Relaxed structures from a DFT study of Ir on Al's site in InAl7N8 (Cm)

They can include metastable forms and reference structures, such as a clean host or a free molecule. Learned potentials proposed many of the starting structures, and made any amorphous part.

A periodic cell (Al55In8IrN64, charge +2), relaxed in r2SCAN:
128
Lattice="-10.1702 -6.3149 -0.003 10.1702 -6.3149 0.003 0.0301 -6.3149 10.9582" pbc="T T T"
N -2.929 -9.479 0.005
Al -0.141 -9.449 0.01
Al -5.106 -6.369 -0.002
N -3.176 -6.312 0.027
N 2.125 -6.308 0.004
Al 5.085 -6.313 0.035
N 7.04 -6.322 0.029
N -2.966 -3.172 0.01
Al -0.018 -3.171 0.036
N 1.936 -3.154 0.028
Al -2.531 -11.061 0.957
N -0.605 -10.952 1.01
Ir 2.404 -10.995 0.967
Al -7.592 -7.956 0.99
N -0.664 -7.991 1.021
Al -2.545 -7.888 0.962
Al 7.636 -7.908 0.965
N -5.73 -7.802 1.013
Al 2.589 -7.813 0.995
N 4.448 -7.789 1.017
N -5.791 -4.881 1.008
N 4.441 -4.855 1.017
Al -2.526 -4.743 0.957
Al 2.562 -4.734 0.957
N -0.653 -4.631 1.016
N -0.653 -1.71 1.023
N -3.154 -11.074 2.761
Al 5.078 -11.07 2.803
Al -0.089 -11.046 2.791
N 1.882 -11.029 2.844
N -8.258 -7.919 2.768
Al -5.079 -7.887 2.761
N -3.172 -7.876 2.764
Al -0.009 -7.909 2.761
N 1.917 -7.907 2.767
Al 5.098 -7.87 2.764
N 7.001 -7.884 2.767
N -3.194 -4.76 2.752
Al 5.092 -4.758 2.76
Al -0.001 -4.724 2.758
N 1.916 -4.72 2.759
Al -0.01 -1.611 2.765
N -0.712 -9.467 3.527
N -5.792 -6.323 3.525
N 4.383 -6.317 3.524
N -0.709 -3.168 3.522
Al 2.515 -12.698 3.705
Al -2.501 -12.643 3.664
N -0.576 -12.645 3.67
Al -7.569 -9.491 3.663
N -5.65 -9.479 3.662
Al -2.605 -9.47 3.661
N 4.523 -9.468 3.667
Al 7.576 -9.479 3.657
Al 2.633 -9.403 3.706
Al -2.488 -6.319 3.655
N -0.567 -6.319 3.662
Al 2.497 -6.3 3.666
In -5.06 -12.633 5.478
N -2.951 -12.634 5.49
Al -0.017 -12.635 5.525
N 1.939 -12.628 5.514
N -8.037 -9.469 5.486
Al -5.087 -9.476 5.515
N -3.139 -9.476 5.509
In 0.014 -9.473 5.484
N 2.127 -9.476 5.496
Al 5.092 -9.478 5.529
N 7.033 -9.478 5.506
In -5.052 -6.321 5.485
N -2.947 -6.318 5.482
Al -0.008 -6.317 5.514
N 1.948 -6.321 5.51
In 0.021 -3.162 5.474
Al -2.519 -14.212 6.432
Al 2.568 -14.211 6.434
Al -7.603 -11.052 6.415
Al -2.518 -11.056 6.435
Al 2.57 -11.051 6.446
Al 7.654 -11.056 6.434
Al -2.518 -7.895 6.433
Al 2.565 -7.896 6.44
N -0.642 -14.103 6.491
N -0.64 -11.167 6.496
N -5.729 -10.941 6.492
N 4.445 -10.943 6.495
N -5.729 -8.011 6.494
N 4.44 -8.012 6.491
N -0.64 -7.782 6.492
N -0.639 -4.851 6.489
N -3.16 -14.227 8.241
Al 0.001 -14.187 8.229
N 1.921 -14.184 8.245
N -8.243 -11.067 8.237
Al 0.009 -11.071 8.237
N 1.927 -11.07 8.248
Al -5.06 -11.036 8.223
N -3.157 -11.035 8.244
Al 5.097 -11.041 8.236
N 7.01 -11.039 8.241
Al -5.066 -7.91 8.229
N -3.157 -7.92 8.243
Al 0.007 -7.883 8.23
Al 5.102 -7.925 8.225
Al 0.006 -4.756 8.223
N 1.926 -7.877 8.255
Al 2.531 -15.779 9.046
N -0.692 -12.633 9.004
N -5.771 -9.48 9.003
N 4.404 -9.477 9.007
N -0.691 -6.316 8.986
Al -2.484 -15.791 9.113
N -0.561 -15.79 9.126
Al -7.53 -12.629 9.059
N -5.634 -12.636 9.127
Al -2.578 -12.631 9.126
Al 2.624 -12.624 9.131
Al 7.586 -12.636 9.122
Al -2.466 -9.478 9.129
N -0.547 -9.473 9.148
Al 2.517 -9.479 9.134
N 4.541 -12.638 9.151
N -8.017 -12.669 10.942
In -5.032 -9.467 10.944
In -0.009 -6.359 10.933
N 1.911 -15.717 10.953
In 0.041 -12.625 10.951
In 5.151 -9.492 10.952

A periodic cell (Al55In8IrN64, charge -2), relaxed in r2SCAN:
128
Lattice="-10.1702 -6.3149 -0.003 10.1702 -6.3149 0.003 0.0301 -6.3149 10.9582" pbc="T T T"
Al -0.124 -9.44 0.044
In -10.038 -6.257 0.038
In 0.017 -6.335 0.004
N 2.125 -6.268 0.004
Al 5.059 -6.336 0.023
N 7.006 -6.321 0.02
Al -0.019 -3.15 0.033
N 1.933 -3.176 0.029
Ir 2.559 -10.784 0.396
Al 7.637 -7.901 0.936
Al -2.565 -4.742 0.934
Al -2.549 -11.068 0.957
N -0.695 -10.936 1.04
N -0.73 -7.975 1.043
Al -7.574 -7.943 0.979
N -5.696 -7.85 1.008
Al -2.577 -7.896 0.958
Al 2.539 -7.848 0.975
N 4.432 -7.791 1.004
N -5.632 -4.982 1.002
N 4.429 -4.871 1.012
Al 2.549 -4.73 0.954
N -0.674 -4.623 1
N -0.65 -1.667 0.991
Al 5.072 -7.899 2.741
Al -5.128 -4.788 2.743
Al -0.015 -4.719 2.739
Al -0.009 -1.594 2.74
N -3.194 -11.078 2.766
Al 0.009 -11.03 2.782
N -8.261 -7.928 2.766
Al -5.096 -7.888 2.755
N -3.195 -7.879 2.773
Al -0.028 -7.91 2.757
N 1.887 -7.896 2.774
N 6.988 -7.886 2.751
N -3.185 -4.767 2.757
Al 5.07 -4.769 2.753
N 1.905 -4.718 2.763
N 1.805 -11.033 3.054
N -0.74 -9.456 3.53
N -5.805 -6.343 3.526
N 4.372 -6.333 3.511
N -0.713 -3.16 3.508
Al -2.493 -12.644 3.643
Al -7.576 -9.474 3.648
Al -2.605 -9.475 3.65
Al 2.573 -9.497 3.644
Al 7.566 -9.483 3.638
Al -2.495 -6.319 3.647
Al 2.482 -6.321 3.648
N -0.597 -12.659 3.666
Al 2.47 -12.615 3.658
N -5.654 -9.49 3.66
N 4.511 -9.488 3.653
N -0.576 -6.303 3.665
N 1.955 -12.662 5.534
N -2.946 -12.636 5.478
Al 0.015 -12.638 5.504
N -8.032 -9.475 5.465
Al -5.083 -9.479 5.507
N -3.136 -9.477 5.504
In 0.06 -9.481 5.455
Al 5.07 -9.478 5.496
N 7.03 -9.478 5.494
N 2.162 -9.444 5.519
In -5.062 -6.317 5.462
N -2.948 -6.322 5.479
Al -0.003 -6.32 5.512
N 1.948 -6.314 5.489
In 5.117 -6.322 5.459
In 0.028 -3.16 5.465
Al -2.51 -14.215 6.422
Al 2.582 -14.221 6.435
Al -7.596 -11.05 6.397
Al -2.498 -11.057 6.421
Al 2.56 -11.055 6.424
Al 7.645 -11.057 6.427
Al -2.499 -7.896 6.427
Al 2.575 -7.881 6.444
N -0.636 -14.103 6.49
N -0.624 -11.165 6.482
N -5.714 -10.949 6.469
N 4.446 -10.943 6.482
N -5.705 -8.008 6.472
N 4.457 -8.009 6.475
N -0.624 -7.788 6.494
N -0.653 -4.853 6.481
N -8.264 -11.071 8.148
N -3.15 -14.238 8.224
Al 0.044 -14.21 8.233
N 1.951 -14.205 8.21
Al 0.024 -11.073 8.229
N 1.935 -11.064 8.24
Al -5.041 -11.034 8.209
N -3.125 -11.04 8.226
Al 5.091 -11.042 8.222
N 7.006 -11.047 8.235
Al -5.044 -7.895 8.209
N -3.127 -7.897 8.231
Al 0.035 -7.863 8.245
N 1.945 -7.856 8.236
Al 5.108 -7.919 8.209
Al 0.011 -4.753 8.227
N -5.707 -9.452 8.924
N -0.669 -12.641 8.995
N 4.397 -9.476 8.981
N -0.659 -6.308 9.038
Al -2.484 -15.798 9.114
N -0.592 -15.794 9.118
Al 2.601 -12.65 9.125
Al -7.516 -12.562 9.127
N -5.592 -12.643 9.088
Al -2.56 -12.644 9.116
N 4.531 -12.631 9.131
Al 7.623 -12.627 9.142
Al -2.472 -9.47 9.13
N -0.544 -9.473 9.137
Al 2.504 -9.456 9.129
Al 2.552 -15.852 9.156
N 1.727 -15.393 10.826
N -7.926 -12.818 10.903
Al -5.068 -12.699 10.948
In -5.124 -9.537 10.936
N -2.958 -9.473 10.95
In 5.131 -9.52 10.93
N -2.937 -15.803 10.953
N -3.111 -12.655 10.954

A periodic cell (Al55In8IrN64, charge -4), relaxed in r2SCAN:
128
Lattice="-10.1702 -6.3149 -0.003 10.1702 -6.3149 0.003 0.0301 -6.3149 10.9582" pbc="T T T"
In 0.082 -12.546 0.04
In 4.718 -9.585 0.043
N -3.007 -9.515 0.001
Al 0.046 -9.52 0.046
Al -5.082 -6.38 0.003
In -0.062 -6.321 0.044
Al 5.036 -6.319 0.037
N 6.968 -6.309 0.031
N 2.07 -6.202 0.01
N 1.872 -3.194 0.038
Al -0.112 -3.17 0.065
Ir 2.323 -10.925 0.269
Al -2.536 -7.943 0.948
Al 7.581 -7.921 0.932
Al -2.584 -11.071 0.971
Al -7.622 -7.979 0.994
N -0.692 -8.045 1.046
N -5.74 -7.825 1.029
Al 2.527 -7.779 0.977
N 4.408 -7.74 1.032
Al -2.894 -4.756 0.955
N 4.396 -4.846 1.027
Al 2.508 -4.708 0.957
N -0.811 -4.625 1.021
N -0.702 -1.661 1.016
N -0.764 -10.928 1.088
N -4.921 -4.948 1.056
Al 5.062 -7.885 2.749
Al 10.141 -7.897 2.749
Al -0.087 -4.718 2.731
N -3.222 -11.077 2.792
Al -0.009 -11.027 2.783
N -8.281 -7.918 2.783
Al -5.098 -7.862 2.756
N -3.192 -7.882 2.781
Al -0.022 -7.932 2.76
N 1.888 -7.89 2.787
N 6.974 -7.882 2.783
Al -5.031 -4.767 2.818
Al 5.049 -4.756 2.761
N 1.87 -4.709 2.768
N -3.109 -4.763 2.936
N 1.793 -11.021 3.026
N -5.813 -6.317 3.529
N 4.353 -6.315 3.526
N -0.697 -3.139 3.545
Al 2.462 -12.593 3.64
Al -7.601 -9.464 3.645
N -0.751 -9.461 3.558
Al 2.574 -9.497 3.628
Al -2.504 -12.641 3.657
N -0.611 -12.649 3.685
N -5.672 -9.472 3.663
Al -2.614 -9.477 3.664
N 4.511 -9.471 3.67
Al 7.593 -9.468 3.685
Al -2.472 -6.332 3.691
N -0.564 -6.33 3.684
Al 2.457 -6.313 3.652
N -2.958 -12.637 5.495
Al 0.005 -12.64 5.515
N 1.947 -12.647 5.525
In -10.137 -9.483 5.495
N -8.028 -9.464 5.457
Al -5.097 -9.469 5.512
N -3.15 -9.481 5.518
In 0.056 -9.476 5.475
Al 5.057 -9.468 5.513
N 7.014 -9.466 5.53
N 2.155 -9.442 5.511
In -5.074 -6.317 5.469
N -2.965 -6.338 5.516
Al -0.01 -6.321 5.526
N 1.939 -6.315 5.485
In 5.108 -6.324 5.468
Al -2.518 -14.217 6.442
Al 2.566 -14.209 6.432
Al -2.511 -11.059 6.441
Al 7.625 -11.06 6.445
Al -7.601 -11.047 6.376
Al 2.547 -11.045 6.432
N -0.647 -14.103 6.501
N -0.636 -11.167 6.491
N -5.719 -10.944 6.468
N 4.436 -10.939 6.493
N -5.723 -8.003 6.477
N 4.438 -8.003 6.488
Al -2.519 -7.903 6.455
Al 2.553 -7.88 6.455
N -0.645 -7.788 6.505
N -0.679 -4.858 6.485
N -8.297 -11.064 8.068
N -3.172 -14.255 8.222
N 1.929 -14.193 8.181
Al 5.086 -14.22 8.236
N -3.142 -11.052 8.235
Al 0.002 -11.067 8.248
N 1.913 -11.054 8.239
Al -5.06 -11.028 8.229
Al 5.058 -11.04 8.243
N 6.972 -11.046 8.248
N -3.17 -7.897 8.237
N 1.912 -7.85 8.223
Al 5.081 -7.91 8.228
Al 0.001 -4.762 8.238
Al 0.039 -14.221 8.253
Al 0.011 -7.86 8.264
N -5.757 -9.46 8.919
N -0.664 -12.646 8.993
N 4.362 -9.469 8.995
N -0.713 -6.311 9.028
Al -2.485 -15.804 9.137
N -0.6 -15.808 9.124
Al -2.552 -12.671 9.115
Al 2.554 -12.656 9.145
N -5.607 -12.635 9.098
N 4.494 -12.629 9.146
N -0.581 -9.471 9.145
Al 2.459 -9.433 9.143
Al 2.493 -15.873 9.159
Al 7.584 -12.633 9.154
Al -7.551 -12.485 9.177
Al -2.529 -9.466 9.171
N 1.808 -15.222 10.781
N -8.008 -12.97 10.875
N -3.064 -12.779 10.904
In 5.101 -9.493 10.946
N -3.056 -9.426 10.935

A periodic cell (Al55In8IrN64, charge -3, atomic moments summing to 0.8 μB), relaxed in r2SCAN:
128
Lattice="-10.1702 -6.3149 -0.003 10.1702 -6.3149 0.003 0.0301 -6.3149 10.9582" pbc="T T T"
In 0.058 -12.56 0.048
N -3.018 -9.507 0.004
Al -5.052 -6.385 0.01
In -0.073 -6.301 0.044
Al 5.023 -6.309 0.034
N 6.953 -6.309 0.025
N 2.06 -6.197 0.01
N 1.87 -3.153 0.036
In 4.752 -9.562 0.054
Al -0.001 -9.494 0.054
Al -0.119 -3.164 0.065
Ir 2.217 -10.677 0.61
Al 7.572 -7.913 0.935
Al -2.611 -11.073 0.966
N -0.691 -8.032 1.048
Al -7.636 -7.912 0.975
Al -2.54 -7.942 0.957
N -5.754 -7.806 1.026
Al 2.523 -7.787 0.97
N 4.401 -7.73 1.03
N -4.944 -4.942 1.049
Al -2.892 -4.752 0.961
N 4.385 -4.837 1.028
Al 2.497 -4.691 0.962
N -0.814 -4.616 1.026
N -0.707 -1.659 1.019
N -0.791 -10.939 1.064
Al -0.092 -4.713 2.737
N -3.234 -11.074 2.79
Al -0.018 -11.03 2.753
N -8.286 -7.913 2.777
Al -5.105 -7.863 2.757
N -3.195 -7.882 2.785
Al -0.026 -7.922 2.766
N 1.877 -7.875 2.785
Al 5.055 -7.875 2.751
N 6.967 -7.876 2.781
Al 10.135 -7.896 2.754
Al -5.033 -4.765 2.815
Al 5.036 -4.751 2.766
N 1.859 -4.703 2.775
N 1.827 -11.059 2.925
N -3.115 -4.76 2.932
N -0.742 -9.471 3.546
N -5.811 -6.315 3.533
N 4.34 -6.311 3.533
N -0.707 -3.134 3.548
Al 2.469 -12.613 3.64
Al 2.574 -9.498 3.584
Al -2.514 -12.634 3.655
N -0.614 -12.637 3.677
Al -7.61 -9.464 3.65
N -5.684 -9.467 3.67
Al -2.616 -9.48 3.661
N 4.505 -9.468 3.665
Al 7.582 -9.462 3.687
Al -2.479 -6.328 3.694
N -0.571 -6.326 3.691
Al 2.446 -6.302 3.662
In 0.018 -15.786 5.497
N -2.971 -12.631 5.493
Al -0.016 -12.631 5.51
N 1.932 -12.632 5.506
N -8.042 -9.47 5.478
Al -5.108 -9.469 5.517
N -3.158 -9.48 5.517
In 0.035 -9.473 5.474
Al 5.051 -9.464 5.511
N 7.008 -9.462 5.533
N 2.138 -9.449 5.478
In -5.07 -6.312 5.474
N -2.962 -6.332 5.522
Al -0.021 -6.318 5.532
N 1.927 -6.306 5.512
In 5.092 -6.315 5.474
Al -2.534 -14.21 6.441
Al 2.558 -14.191 6.41
Al -2.528 -11.056 6.444
Al -7.617 -11.047 6.423
Al 2.541 -11.039 6.42
Al 2.542 -7.889 6.443
N -0.662 -14.093 6.498
N -0.652 -11.163 6.491
Al 7.626 -11.053 6.45
N -5.736 -10.941 6.487
N 4.425 -10.935 6.491
N -5.734 -7.999 6.482
N 4.423 -8 6.492
Al -2.528 -7.902 6.454
N -0.651 -7.787 6.51
N -0.668 -4.851 6.5
N -3.184 -14.244 8.225
Al 0.014 -14.207 8.246
N 1.912 -14.164 8.158
Al 5.081 -14.214 8.239
N -8.276 -11.063 8.185
N -3.162 -11.05 8.243
Al -0.011 -11.06 8.243
Al -5.075 -11.031 8.24
N 1.901 -11.047 8.229
Al 5.054 -11.034 8.24
N 6.969 -11.042 8.25
N -3.178 -7.897 8.238
N 1.905 -7.857 8.237
Al 5.072 -7.908 8.232
Al 10.158 -11.069 8.255
Al -0.008 -7.864 8.265
N -5.775 -9.459 8.941
N -0.673 -12.637 8.992
N 4.356 -9.466 8.997
N -0.711 -6.307 9.035
Al -2.502 -15.798 9.139
N -0.609 -15.8 9.128
Al 2.503 -15.772 9.079
Al -2.558 -12.664 9.118
N -5.64 -12.631 9.125
Al 2.546 -12.633 9.143
N 4.482 -12.624 9.142
N -0.592 -9.467 9.147
Al 2.457 -9.45 9.144
Al -7.567 -12.578 9.17
Al 7.575 -12.63 9.155
Al -2.537 -9.465 9.172
N 1.802 -15.217 10.697
N -8.007 -12.789 10.933
N -3.06 -12.775 10.911
N -3.061 -9.423 10.938
In 5.087 -9.483 10.951

A periodic cell (Al55In8IrN64, charge -1, atomic moments summing to 2.4 μB), relaxed in r2SCAN:
128
Lattice="-10.1702 -6.3149 -0.003 10.1702 -6.3149 0.003 0.0301 -6.3149 10.9582" pbc="T T T"
N -2.966 -9.48 0.003
In 5.065 -9.482 0.009
Al -0.075 -9.445 0.023
Al -5.068 -6.369 0.008
In -10.111 -6.291 0.015
N -3.12 -6.345 0.006
In 0.005 -6.316 0.007
N 2.118 -6.277 0.008
Al 5.057 -6.318 0.038
N 7.005 -6.315 0.03
Al -0.028 -3.151 0.044
N 1.925 -3.175 0.028
N -2.967 -3.149 0.003
Ir 2.584 -10.874 0.935
Al -2.542 -11.058 0.956
N -0.674 -10.927 1.022
N -0.687 -7.991 1.033
Al -7.606 -7.915 0.957
Al -2.546 -7.898 0.962
Al 2.541 -7.868 0.956
Al 7.635 -7.896 0.955
N -5.725 -7.811 1.016
N 4.425 -7.771 1.017
N -5.485 -4.928 1.024
N 4.425 -4.855 1.024
Al -2.566 -4.74 0.956
Al 2.545 -4.729 0.958
N -0.673 -4.621 1.018
N -0.66 -1.678 1.017
N -3.185 -11.07 2.768
Al -0.024 -11.029 2.775
N -8.26 -7.912 2.767
Al -5.095 -7.873 2.759
N -3.185 -7.872 2.773
Al -0.013 -7.913 2.76
N 1.899 -7.898 2.771
Al 5.074 -7.881 2.756
N 6.989 -7.879 2.768
Al 10.163 -7.905 2.759
Al -5.059 -4.764 2.781
N -3.14 -4.759 2.796
Al 5.073 -4.756 2.762
Al -0.016 -4.717 2.758
N 1.906 -4.714 2.768
N 1.827 -11.034 2.984
N -0.734 -9.46 3.533
N -5.792 -6.32 3.535
N 4.372 -6.316 3.527
N -0.698 -3.152 3.531
Al -2.5 -12.636 3.655
N -0.596 -12.639 3.669
Al 2.488 -12.631 3.672
Al -7.581 -9.468 3.653
N -5.658 -9.476 3.67
Al -2.609 -9.469 3.658
Al 2.603 -9.473 3.651
N 4.531 -9.473 3.672
Al 7.586 -9.472 3.66
Al -2.479 -6.318 3.666
N -0.564 -6.315 3.676
Al 2.48 -6.313 3.656
In -5.065 -12.626 5.476
N -2.957 -12.627 5.488
Al -0.003 -12.629 5.511
N 1.945 -12.639 5.526
In -10.144 -9.472 5.48
N -8.033 -9.472 5.483
Al -5.094 -9.472 5.52
N -3.146 -9.472 5.511
In 0.043 -9.469 5.468
N 2.148 -9.453 5.501
Al 5.08 -9.472 5.515
N 7.035 -9.473 5.513
In -5.059 -6.319 5.482
N -2.948 -6.321 5.495
Al -0.002 -6.314 5.523
N 1.95 -6.309 5.511
Al -2.521 -14.206 6.432
Al 2.567 -14.205 6.431
Al 7.65 -11.055 6.44
Al -7.608 -11.045 6.437
Al -2.515 -11.05 6.435
Al 2.564 -11.044 6.431
Al -2.515 -7.896 6.443
Al 2.571 -7.892 6.437
N -0.647 -14.093 6.49
N -0.638 -11.159 6.489
N -5.728 -10.937 6.496
N 4.446 -10.938 6.493
N -5.725 -8.009 6.497
N 4.451 -8.005 6.491
N -0.639 -7.782 6.497
N -0.643 -4.849 6.497
N -3.16 -14.227 8.235
Al 0.012 -14.192 8.23
N 1.923 -14.173 8.211
Al 5.095 -14.227 8.242
N -8.249 -11.062 8.235
Al 0.014 -11.063 8.233
N 1.926 -11.064 8.241
Al 10.175 -11.068 8.245
Al -5.067 -11.031 8.238
N -3.149 -11.033 8.243
Al 5.085 -11.038 8.235
N 6.999 -11.04 8.245
N -3.159 -7.911 8.248
Al 0.017 -7.866 8.242
N 1.929 -7.878 8.225
Al 5.099 -7.913 8.229
N -0.677 -12.629 8.998
N -5.778 -9.47 8.996
N 4.394 -9.472 9
N -0.691 -6.31 9.017
Al -2.49 -15.79 9.123
N -0.59 -15.787 9.121
Al 2.496 -15.764 9.112
Al -7.542 -12.632 9.113
N -5.618 -12.636 9.121
Al -2.563 -12.636 9.127
Al 2.6 -12.628 9.135
N 4.526 -12.63 9.145
Al 7.596 -12.63 9.143
Al -2.471 -9.47 9.142
N -0.548 -9.468 9.143
Al 2.499 -9.466 9.133
N 1.821 -15.538 10.847
N -8.008 -12.778 10.881
In 5.123 -9.493 10.953

A periodic cell (Al55In8IrN64, charge +1, atomic moments summing to 0.8 μB), relaxed in r2SCAN:
128
Lattice="-10.1702 -6.3149 -0.003 10.1702 -6.3149 0.003 0.0301 -6.3149 10.9582" pbc="T T T"
N -2.933 -9.484 0.009
Al -0.104 -9.438 0.029
N 1.86 -9.351 0.017
N -3.165 -6.32 0.021
In 0.01 -6.314 0
N 2.12 -6.304 0.012
Al 5.074 -6.325 0.037
N 7.028 -6.321 0.03
In -5.083 -3.164 0
N -2.978 -3.166 0.009
Al -0.02 -3.169 0.036
N 1.931 -3.181 0.026
Ir 2.44 -11.049 0.948
Al -2.52 -11.066 0.956
N -0.606 -10.948 1.013
Al -7.589 -7.971 0.965
N -0.68 -7.988 1.03
Al -2.551 -7.891 0.967
Al 7.636 -7.902 0.961
N -5.723 -7.822 1.009
Al 2.56 -7.835 0.994
N 4.432 -7.793 1.023
N -5.743 -4.924 0.986
N 4.436 -4.866 1.021
Al -2.535 -4.742 0.951
Al 2.557 -4.741 0.964
N -0.663 -4.626 1.017
N -0.653 -1.699 1.014
N -3.162 -11.07 2.759
Al 5.068 -11.074 2.779
Al -0.062 -11.02 2.794
N -8.259 -7.905 2.755
Al -5.091 -7.881 2.758
N -3.187 -7.872 2.769
Al -0.02 -7.895 2.767
N 1.9 -7.89 2.779
Al 5.09 -7.873 2.764
N 6.998 -7.876 2.766
Al 10.16 -7.914 2.76
N -3.197 -4.756 2.751
Al 5.086 -4.757 2.762
Al -0.007 -4.716 2.758
N 1.91 -4.711 2.769
N 1.859 -10.974 2.893
N -0.727 -9.453 3.532
N -5.808 -6.317 3.519
N 4.381 -6.316 3.528
N -0.711 -3.157 3.521
Al 2.489 -12.651 3.685
Al -2.493 -12.635 3.659
N -0.571 -12.632 3.668
Al -7.571 -9.474 3.658
N -5.651 -9.474 3.666
Al -2.61 -9.464 3.66
N 4.515 -9.473 3.661
Al 7.572 -9.474 3.652
Al 2.609 -9.411 3.693
Al -2.498 -6.314 3.655
N -0.579 -6.303 3.67
Al 2.491 -6.297 3.666
In -5.06 -12.628 5.481
N -2.949 -12.63 5.486
Al -0.015 -12.629 5.524
N 1.938 -12.628 5.515
N -8.039 -9.47 5.484
Al -5.094 -9.473 5.52
N -3.146 -9.473 5.508
In 0.021 -9.468 5.482
N 2.131 -9.463 5.502
Al 5.086 -9.478 5.518
N 7.033 -9.476 5.504
In -5.065 -6.322 5.48
N -2.957 -6.317 5.484
Al -0.012 -6.311 5.518
N 1.943 -6.307 5.511
In 0.018 -3.159 5.475
Al -2.517 -14.21 6.429
Al 2.561 -14.21 6.438
Al -2.519 -11.05 6.433
Al 7.649 -11.056 6.436
Al -7.605 -11.045 6.43
Al 2.563 -11.045 6.44
Al -2.524 -7.894 6.435
Al 2.568 -7.891 6.431
N -0.641 -14.097 6.494
N -0.642 -11.161 6.496
N -5.73 -10.937 6.496
N 4.442 -10.941 6.491
N -5.734 -8.01 6.499
N 4.446 -8.012 6.486
N -0.647 -7.777 6.495
N -0.643 -4.847 6.499
N -3.153 -14.234 8.238
Al 0.003 -14.186 8.234
N 1.92 -14.186 8.247
N -8.243 -11.072 8.249
Al 0.009 -11.069 8.238
N 1.926 -11.072 8.245
Al -5.064 -11.036 8.229
N -3.157 -11.035 8.241
Al 5.095 -11.042 8.232
N 7.01 -11.04 8.244
Al -5.076 -7.915 8.238
N -3.163 -7.915 8.245
Al 0.008 -7.882 8.231
N 1.924 -7.89 8.228
Al 5.109 -7.932 8.219
Al 0.007 -4.755 8.236
N -0.692 -12.63 9.007
N -5.782 -9.483 9.012
N 4.4 -9.479 9.003
N -0.686 -6.316 9.002
Al -2.476 -15.794 9.122
N -0.557 -15.787 9.138
Al 2.508 -15.779 9.099
Al -7.526 -12.656 9.056
N -5.622 -12.646 9.111
Al -2.579 -12.633 9.123
Al 2.612 -12.626 9.14
N 4.533 -12.636 9.149
Al 7.591 -12.635 9.132
Al -2.476 -9.476 9.13
N -0.556 -9.472 9.148
Al 2.509 -9.479 9.132
N -7.976 -12.765 10.88
Al -5.066 -12.704 10.945
In 5.15 -9.51 10.947
In 0.048 -6.346 10.942

A periodic cell (Al55In8IrN64, charge +3, atomic moments summing to 0.8 μB), relaxed in r2SCAN:
128
Lattice="-10.1702 -6.3149 -0.003 10.1702 -6.3149 0.003 0.0301 -6.3149 10.9582" pbc="T T T"
N -2.93 -9.472 0.009
Al -0.171 -9.449 0.009
N 1.898 -9.431 0.024
N -8.044 -6.347 0.002
N -3.174 -6.307 0.028
N 2.129 -6.313 0.007
Al 5.086 -6.31 0.033
N 7.047 -6.323 0.029
N -2.965 -3.172 0.013
Al -0.017 -3.18 0.032
N 1.935 -3.162 0.028
Ir 2.404 -11.036 0.935
Al -2.548 -11.058 0.963
N -0.612 -10.951 1.009
Al -7.604 -7.992 1.008
N -0.659 -7.99 1.021
Al -2.542 -7.884 0.968
Al 7.632 -7.91 0.975
N -5.747 -7.775 1.01
Al 2.599 -7.8 1.011
N 4.454 -7.79 1.022
N -5.827 -4.867 1.015
N 4.445 -4.85 1.018
Al -2.52 -4.741 0.961
Al 2.564 -4.74 0.963
N -0.652 -4.632 1.018
N -0.645 -1.718 1.026
N -3.201 -4.758 2.749
N -3.157 -11.072 2.764
Al 5.081 -11.07 2.828
Al -0.107 -11.045 2.79
N 1.884 -11.018 2.8
N -8.264 -7.919 2.772
Al -5.082 -7.88 2.767
N -3.179 -7.875 2.763
Al -0.01 -7.903 2.764
N 1.915 -7.908 2.769
Al 5.104 -7.868 2.771
N 7.004 -7.882 2.771
Al 5.089 -4.755 2.765
Al -0.002 -4.725 2.76
N 1.916 -4.72 2.762
Al -0.015 -1.614 2.775
N -0.709 -9.465 3.524
N -5.801 -6.318 3.53
N 4.382 -6.316 3.524
N -0.713 -3.171 3.522
Al 2.512 -12.709 3.715
Al -2.501 -12.64 3.667
N -0.571 -12.642 3.669
Al -7.569 -9.495 3.668
N -5.652 -9.471 3.661
Al -2.606 -9.468 3.664
N 4.522 -9.468 3.67
Al 7.574 -9.477 3.662
Al 2.638 -9.39 3.711
Al -2.49 -6.319 3.657
N -0.571 -6.316 3.662
Al 2.496 -6.298 3.668
In -5.06 -12.631 5.48
N -2.952 -12.632 5.489
Al -0.024 -12.632 5.529
N 1.934 -12.625 5.512
N -8.042 -9.469 5.485
Al -5.089 -9.475 5.517
N -3.143 -9.474 5.507
In 0.007 -9.476 5.487
N 2.123 -9.479 5.491
Al 5.093 -9.474 5.537
N 7.03 -9.476 5.508
In -5.052 -6.321 5.497
N -2.95 -6.318 5.481
Al -0.014 -6.317 5.513
N 1.943 -6.319 5.508
In 0.013 -3.16 5.476
Al -2.522 -14.209 6.432
Al 2.563 -14.211 6.432
Al -7.608 -11.051 6.407
Al -2.522 -11.053 6.434
Al 7.65 -11.055 6.431
Al 2.567 -11.05 6.446
Al -2.521 -7.897 6.431
Al 2.561 -7.895 6.43
N -0.645 -14.101 6.493
N -0.644 -11.165 6.499
N -5.735 -10.94 6.493
N 4.441 -10.94 6.496
N -5.735 -8.012 6.497
N 4.434 -8.007 6.494
N -0.643 -7.782 6.491
N -0.644 -4.851 6.487
N -3.166 -14.223 8.243
Al -0.003 -14.182 8.229
N 1.918 -14.183 8.247
N -8.251 -11.066 8.238
Al 0.01 -11.072 8.237
N 1.928 -11.072 8.249
Al -5.061 -11.033 8.218
N -3.162 -11.035 8.245
Al 5.097 -11.037 8.235
N 7.009 -11.037 8.241
Al -5.067 -7.906 8.228
N -3.159 -7.92 8.243
Al 0.003 -7.892 8.223
Al 5.099 -7.928 8.224
Al -0.003 -4.749 8.215
N 1.921 -7.882 8.251
Al 2.529 -15.777 9.025
Al -7.542 -12.633 9.021
N -0.693 -12.631 9.007
N -5.779 -9.481 9.005
N 4.401 -9.474 9.01
N -0.686 -6.316 8.976
Al -2.491 -15.789 9.111
N -0.562 -15.788 9.129
N -5.653 -12.63 9.138
Al -2.575 -12.628 9.121
Al 2.625 -12.623 9.133
Al 7.578 -12.633 9.115
Al -2.467 -9.479 9.125
N -0.551 -9.474 9.15
Al 2.515 -9.483 9.132
N 4.543 -12.636 9.151
Al -5.05 -12.685 10.941
In 10.092 -12.678 10.931
In 0.045 -12.623 10.949
In -5.019 -9.447 10.929
In 5.147 -9.486 10.951
